Relaxed structures: amorphous Zn66W20Ga14 oxide

A learned potential made each cell by melting and quenching, and DFT then relaxed it at 0 K.

A cell of the glass, with its volume free (Ga6O60W8Zn27), relaxed in r2SCAN+rVV10:
101
Lattice="11.0467 0 0 0 11.0467 0 0 0 11.0467" pbc="T T T"
O 10.329 0.584 0.033
O 0.805 2.65 0.063
Zn 8.403 0.379 0.17
Ga 3.897 4.75 0.286
Zn 2.961 9.569 0.31
Ga 5.648 10.342 0.304
Zn 7.152 4.906 0.694
Zn 5.248 7.225 0.724
O 7.38 9.862 0.687
Zn 3.305 1.429 0.853
O 2.454 5.692 0.958
O 6.251 1.527 1.12
O 1.659 8.536 1.181
W 10.681 2.043 1.347
O 5.268 5.337 1.421
O 4.215 10.714 1.444
O 8.789 1.773 1.608
O 10.88 6.448 1.859
W 1.494 6.904 1.9
O 10.589 3.643 2.149
O 7.689 4.023 2.306
W 7.031 2.331 2.548
O 0.509 1.117 2.589
O 4.992 7.9 2.602
O 3.164 1.729 2.797
Zn 3.632 10.82 3.244
O 5.443 2.999 3.283
Zn 5.191 5.041 3.292
Zn 9.89 4.642 3.556
O 8.759 6.199 3.597
O 1.989 6.97 3.64
O 3.334 4.564 3.674
O 7.456 1.337 3.958
W 5.549 8.433 4.215
O 5.347 10.203 4.229
W 3.533 2.734 4.308
Zn 0.192 1.992 4.36
O 7.305 8.323 4.431
O 2.766 9.883 4.63
O 5.999 6.161 4.687
O 9.655 3.002 4.774
O 1.826 2.959 4.924
Zn 1.816 5.119 4.86
O 10.989 5.392 5.136
W 7.898 6.415 5.113
Zn 2.568 7.926 5.3
Zn 1.035 10.249 5.261
O 4.052 1.346 5.353
O 0.015 0.622 5.624
Zn 8.328 1.881 5.64
O 4.583 3.764 5.654
O 4.514 7.924 5.651
O 8.094 4.854 5.932
Zn 4.555 5.729 6.129
Zn 4.278 10.6 6.074
Zn 10.746 7.072 6.151
O 8.854 7.451 6.231
O 0.935 8.518 6.171
Zn 10.051 4.166 6.346
O 2.651 6.035 6.446
O 8.784 0.428 7.043
Ga 5.502 3.041 7.053
O 6.02 10.842 7.127
O 7.152 2.318 7.217
Zn 10.844 1.173 7.413
O 5.636 4.897 7.62
O 3.442 9.963 7.719
O 10.031 3.048 7.884
O 11.013 6.202 7.926
Zn 1.619 9.197 7.922
W 7.39 0.265 8.167
Ga 1.839 6.125 8.165
O 5.863 7.52 8.335
O 4.491 2.229 8.353
O 0.197 10.395 8.429
O 1.234 1.971 8.608
O 8.047 5.84 8.552
Zn 4.212 8.425 8.792
Zn 3.915 0.375 8.863
O 2.4 7.701 8.902
Zn 9.903 9.251 8.919
Zn 2.904 2.988 9.002
Zn 8.381 3.343 8.976
W 6.273 5.923 9.025
O 7.994 9.781 8.965
O 1.843 4.568 9.143
Ga 9.76 6.105 9.297
Ga 0.273 3.486 9.358
O 7.896 1.464 9.588
O 5.652 0.292 9.778
Zn 0.827 0.521 9.925
O 6.758 4.026 10.005
O 4.606 5.786 9.962
O 9.67 7.772 10.047
O 9.875 4.452 10.107
Zn 5.777 2.301 10.209
O 2.649 0.204 10.433
O 4.677 8.761 10.728
O 6.977 6.69 10.846
Zn 7.998 8.348 10.773
O 3.882 2.982 10.902

A cell of the glass, with its volume free (Ga6O60W8Zn27), relaxed in r2SCAN+rVV10:
101
Lattice="10.9145 0 0 0 10.9145 0 0 0 10.9145" pbc="T T T"
O 4.523 4.672 0.19
O 1.09 9.206 0.279
O 7.745 4.461 0.418
O 7.782 1.488 0.467
O 9.506 10.342 0.525
Zn 0.616 2.96 0.789
O 6.87 9.549 0.85
O 3.726 9.867 0.943
O 2.863 6.968 0.969
Zn 3.677 3.157 1.066
Zn 9.116 8.558 1.255
O 0.871 0.864 1.486
O 9.86 3.066 1.694
O 6.109 5.989 1.714
Zn 1.29 7.76 1.784
Zn 2.786 0.467 1.892
O 4.287 1.666 1.919
O 10.412 7.278 1.928
Zn 4.323 6.778 2.132
Zn 8.08 3.866 2.243
Zn 5.18 9.793 2.201
O 2.348 4.076 2.383
Zn 10.138 1.411 2.638
O 8.29 8.315 3.028
Zn 6.813 7.118 3.067
O 5.103 8.156 3.249
O 6.311 10.878 3.293
Zn 5.577 1.776 3.403
O 6.776 3.26 3.475
Ga 9.786 6.774 3.529
O 8.808 5.166 3.594
O 1.602 8.517 3.575
O 9.318 0.051 3.693
Ga 7.768 9.959 3.841
O 2.836 10.91 3.793
O 0.625 5.559 3.925
O 3.826 5.851 3.896
W 2.306 4.853 3.98
Zn 10.043 3.946 4.411
O 10.752 2.157 4.57
Zn 7.061 4.578 4.786
W 2.113 9.686 4.824
O 6.736 6.578 4.99
Zn 4.79 7.29 5.021
O 2.417 3.488 5.093
O 4.61 1.692 5.209
Ga 10.105 0.551 5.296
O 9.786 7.276 5.297
O 7.684 9.388 5.609
O 0.535 10.183 5.582
O 3.27 8.539 5.699
Ga 8.061 7.611 5.909
O 2.208 6.051 6.033
Zn 0.981 2.946 6.283
O 10.546 4.402 6.276
Zn 0.227 6.277 6.253
O 2.865 10.863 6.505
O 7.422 4.326 6.64
O 9.151 0.64 6.816
W 4.519 0.926 6.789
O 4.615 4.45 7.024
O 4.746 6.998 7.052
O 5.288 10.066 7.096
Zn 7.417 10.638 7.079
O 6.298 1.334 7.297
Ga 4.108 8.691 7.43
Zn 9.135 4.11 7.492
W 3.185 5.387 7.459
Zn 6.332 5.79 7.458
O 7.814 7.119 7.65
O 0.78 1.657 7.656
O 2.006 4.109 7.915
Zn 6.756 3.008 7.975
O 0.141 7.165 8.027
O 3.774 1.85 8.128
Zn 1.664 10.704 8.055
Ga 9.995 1.271 8.362
O 8.633 2.56 8.672
O 3.163 9.276 8.892
O 3.194 6.284 9.035
O 10.789 10.417 8.982
Zn 2.062 2.444 9.059
O 6.343 4.523 9.144
O 7.815 10.133 9.068
O 9.53 5.018 9.2
Zn 7.547 8.163 9.197
W 10.319 6.565 9.527
O 2.024 0.611 9.989
O 5.6 0.504 10.086
O 6.236 7.028 10.127
O 10.531 1.711 10.246
Zn 3.808 10.899 10.157
O 9.134 7.72 10.322
Zn 8.894 2.965 10.596
O 0.697 6.138 10.631
Zn 2.979 8.415 10.606
W 7.195 10.897 10.646
O 2.134 3.465 10.73
Zn 2.558 5.385 10.68
W 6.199 5.354 10.798
W 0.262 10.788 10.792

A cell of the glass, with its volume free (Ga6O60W8Zn27), relaxed in r2SCAN+rVV10:
101
Lattice="10.8908 0 0 0 10.8908 0 0 0 10.8908" pbc="T T T"
O 3.599 0.479 0.099
Ga 9.682 1.712 0.083
O 2.706 6.635 0.367
Zn 2.278 2.27 0.6
O 1.696 4.158 0.686
O 6.474 6.815 0.693
O 6.304 2.336 0.808
W 10.524 7.279 1.006
O 9.136 0.305 1.094
O 9.362 3.192 1.106
O 4.711 4.805 1.155
Zn 7.809 9.812 1.178
O 9.059 8.224 1.408
O 3.607 8.954 1.371
Zn 0.006 4.033 1.837
W 3.785 10.717 1.776
Zn 7.745 2.888 2.088
W 6.003 5.95 2.117
O 3.265 1.83 2.259
O 10.55 5.886 2.317
Zn 2.844 7.202 2.306
O 1.022 8.018 2.27
O 5.428 0.009 2.375
Zn 4.65 3.253 2.438
O 6.562 4.252 2.829
Zn 9.32 0.441 2.988
O 4.692 6.807 3.025
O 2.45 10.566 3.073
O 0.873 3.009 3.225
O 7.788 9.966 3.181
O 7.391 6.556 3.294
Zn 8.324 8.183 3.405
Zn 0.779 9.449 3.481
Ga 1.723 1.42 3.588
O 8.082 1.764 3.79
O 2.241 6.022 3.785
O 0.106 0.336 3.864
Zn 6.578 0.397 3.943
Zn 0.42 6.599 3.958
O 4.039 3.902 4.232
Zn 1.957 4.159 4.288
O 10.089 8.258 4.276
Zn 3.966 5.964 4.72
Zn 7.638 5.321 4.761
O 9.099 4.167 5.027
O 3.768 8.084 5.172
O 5.445 1.126 5.281
O 2.505 1.731 5.253
Ga 8.766 2.415 5.4
Ga 4.218 2.496 5.435
O 1.385 9.6 5.606
Zn 10.83 0.019 5.85
O 0.086 6.613 5.899
O 8.086 7.132 5.932
O 6.353 4.92 6.142
O 1.285 4.279 6.179
W 9.599 7.977 6.162
O 9.264 9.773 6.23
O 10.324 1.811 6.336
Zn 10.288 4.753 6.446
W 2.87 8.931 6.404
Zn 1.292 2.427 6.658
O 3.845 5.785 6.652
O 7.754 1.795 6.895
Zn 6.1 0.645 7.029
O 4.424 3.29 7.129
Zn 1.9 5.845 7.141
O 3.935 10.177 7.086
W 5.379 5.287 7.593
O 2.188 7.78 7.625
O 6.741 9.713 7.766
Zn 9.13 0.707 7.855
O 10.051 7.729 7.937
O 9.227 4.651 8.015
O 5.998 6.93 8.007
O 2.205 1.692 8.206
Zn 8.004 3.253 8.328
O 10.738 10.664 8.284
Ga 3.895 2.341 8.58
O 5.265 1.071 8.811
Zn 0.469 8.821 8.791
O 6.333 4.16 8.861
O 1.529 5.271 9.034
Zn 9.126 6.214 9.017
W 6.469 8.617 9.138
Zn 4.059 10.433 9.125
O 4.167 5.427 9.218
Ga 1.196 0.559 9.251
O 2.179 9.883 9.326
O 8.481 1.664 9.514
O 7.927 7.667 9.481
O 4.653 8.577 9.552
O 3.589 3.197 10.193
Zn 6.678 1.064 10.309
W 2.722 5.071 10.317
Zn 2.745 8.438 10.51
O 6.773 9.94 10.473
Zn 5.608 3.768 10.611
O 0.59 8.25 10.644
O 0.642 1.491 10.723
O 10.016 6.047 10.72

A cell of the glass, with its volume free (Ga6O60W8Zn27), relaxed in r2SCAN+rVV10:
101
Lattice="10.7788 0 0 0 10.7788 0 0 0 10.7788" pbc="T T T"
O 0.586 1.947 0.108
O 2.454 6.692 0.051
W 9.149 6.6 0.182
Zn 7.736 1.947 0.445
O 7.51 10.771 0.395
O 4.737 0.917 0.451
O 6.241 3.291 0.511
O 10.488 5.266 0.542
W 4.58 2.746 0.715
Zn 0.112 3.517 1.234
O 3.46 4.351 1.167
O 4.91 6.636 1.422
O 9.924 7.863 1.426
Zn 6.338 7.919 1.504
Zn 8.954 9.783 1.49
O 8.828 3.205 1.58
W 3.213 6.135 1.649
Zn 6.083 0.081 1.704
O 1.656 10.038 1.683
O 8.144 5.802 1.768
Zn 0.643 0.934 1.991
Zn 0.824 8.331 2.239
O 5.21 9.358 2.428
O 4.289 2.488 2.517
O 9.723 0.3 2.635
O 2.663 7.661 2.58
Zn 3.368 9.523 2.556
O 1.653 5.321 2.659
O 7.717 8.703 2.704
O 0.937 2.678 2.753
W 8.331 4.292 2.96
O 6.856 1.176 3.099
Zn 2.646 3.502 3.27
Zn 8.99 7.432 3.385
O 6.668 4.166 3.51
O 3.995 5.32 3.647
Ga 8.546 1.021 3.832
Zn 5.612 2.412 3.949
O 9.511 5.429 3.88
O 0.11 7.658 3.97
Zn 6.454 9.085 4.114
O 8.963 2.858 4.154
Ga 0.672 5.845 4.174
O 2.714 9.807 4.427
Zn 0.107 2.845 4.602
O 3.049 2.252 4.718
O 4.958 7.796 4.781
Ga 2.148 0.715 5.011
O 7.759 7.42 5.048
O 0.372 1.001 5.082
W 3.97 6.35 5.109
Zn 1.314 8.606 5.138
O 0.839 4.439 5.347
O 2.208 6.77 5.341
O 8.4 0.031 5.421
O 5.938 10.148 5.663
O 5.642 2.31 5.87
Zn 4.117 9.583 5.931
O 7.878 4.68 6.272
Zn 10.067 0.102 6.421
O 4.595 5.329 6.394
Zn 3.815 2.271 6.5
W 8.217 6.444 6.467
O 2.991 0.297 6.712
O 9.954 6.659 6.805
O 0.592 9.318 6.754
Ga 6.759 3.333 6.912
W 7.025 0.235 6.962
O 7.854 1.845 7.174
Zn 1.332 4.631 7.156
O 3.837 8.109 7.237
O 2.722 3.323 7.614
O 7.224 7.011 7.807
O 8.058 9.88 7.911
Ga 1.67 10.469 7.913
O 0.165 0.855 8.041
Zn 0.364 7.75 7.961
O 5.66 0.379 8.139
O 1.937 6.359 8.223
O 6.049 3.954 8.431
Zn 4.159 4.313 8.402
O 0.452 4.063 8.854
W 3.413 7.577 8.89
O 1.788 8.773 9.046
Zn 6.495 5.697 9.155
O 4.552 6.145 9.182
Zn 1.829 2.449 9.263
Zn 9.394 3.885 9.292
Zn 4.335 0.034 9.52
O 2.45 0.477 9.452
O 8.743 2.172 9.633
O 10.15 7.23 9.588
Ga 10.166 1.055 9.718
Zn 8.167 9.51 9.795
O 8.244 5.312 9.853
Zn 1.06 5.618 9.88
O 4.278 8.828 9.854
O 3.649 3.005 9.953
O 10.076 10.112 10.418
Zn 1.352 9.932 10.575
O 7.644 7.79 10.716

A cell of the glass, with its volume free (Ga4O60W9Zn27), relaxed in r2SCAN+rVV10:
100
Lattice="11.006 0 0 0 11.006 0 0 0 11.006" pbc="T T T"
O 8.172 7.036 0.332
W 1.878 8.508 0.259
Zn 5.44 4.159 0.493
Zn 9.192 8.766 0.605
O 8.831 1.187 0.701
W 1.877 3.448 0.671
O 3.541 4.302 0.741
O 8.486 4.384 0.827
O 3.116 9.772 0.904
O 5.989 2.42 0.998
O 10.96 3.105 0.953
O 2.414 1.817 1.138
W 6.968 0.963 1.152
Zn 4.933 8.923 1.358
W 7.967 5.852 1.712
Zn 3.036 5.982 1.744
O 1.435 4.852 1.912
O 5.962 10.527 1.905
Zn 10.19 1.537 1.981
O 6.27 5.184 1.987
O 1.315 8.208 2.011
Zn 2.43 0.186 2.175
O 9.177 9.274 2.414
O 4.051 7.431 2.5
O 0.461 0.234 2.625
Zn 10.717 4.38 2.742
O 7.038 7.404 2.742
O 7.623 1.286 2.947
O 9.331 5.848 2.94
Zn 11.002 9.367 2.988
Zn 5.426 6.402 3.425
O 4.717 1.695 3.742
O 10.186 2.683 3.658
Zn 2.522 8.141 3.708
Ga 7.955 8.685 3.672
Zn 6.033 0.294 3.755
O 4.172 4.627 3.832
O 2.77 10.177 3.756
Zn 0.362 1.119 4.372
Zn 8.398 2.485 4.352
O 6.781 3.583 4.501
O 0.578 8.293 4.541
W 5.036 3.255 4.574
O 0.413 5.165 4.56
O 1.82 2.471 4.722
O 7.151 10.074 4.669
Zn 10.26 6.757 4.764
O 8.811 7.964 5.117
O 4.648 8.857 5.241
O 5.814 6.481 5.351
O 2.915 6.989 5.427
Ga 3.381 10.234 5.442
W 1.034 3.822 5.612
O 10.539 10.934 5.694
Zn 8.525 10.857 5.816
O 8.563 1.719 6.145
Ga 0.439 9.302 6.082
O 4.658 0.331 6.261
O 4.632 3.019 6.306
W 4.45 7.123 6.306
Zn 5.982 9.703 6.38
O 9.499 5.645 6.479
O 10.842 3.085 6.68
O 2.073 9.925 6.675
O 2.163 4.543 6.762
Zn 8.611 8.385 6.965
Zn 10.32 1.342 7.365
O 10.515 8.374 7.361
O 7.541 9.932 7.439
O 7.145 4.307 7.62
O 4.398 5.773 7.566
O 2.572 1.636 7.748
O 4.898 8.364 7.674
W 4.486 1.376 7.849
Zn 7.849 2.422 7.756
W 8.545 5.486 7.927
O 6.238 1.578 8.071
Zn 2.479 3.528 8.338
O 7.786 7.081 8.32
Ga 5.4 4.537 8.445
Zn 1.851 10.907 8.401
O 10.966 0.128 8.737
O 4.345 3.111 8.888
O 4.291 0.025 8.99
Zn 10.573 9.182 9.049
O 9.229 2.227 9.053
O 9.586 5.006 9.254
Zn 4.115 9.062 9.288
Zn 6.986 9.83 9.341
O 2.197 9.278 9.514
Zn 9.343 0.506 9.923
O 1.523 3.651 9.939
O 6.053 5.223 10.01
O 8.832 9.631 9.954
Zn 6.547 7.046 10.079
O 6.756 0.336 10.491
Zn 9.613 3.417 10.524
O 5.646 8.658 10.451
O 0.068 8.572 10.83
O 2.675 6.963 10.954
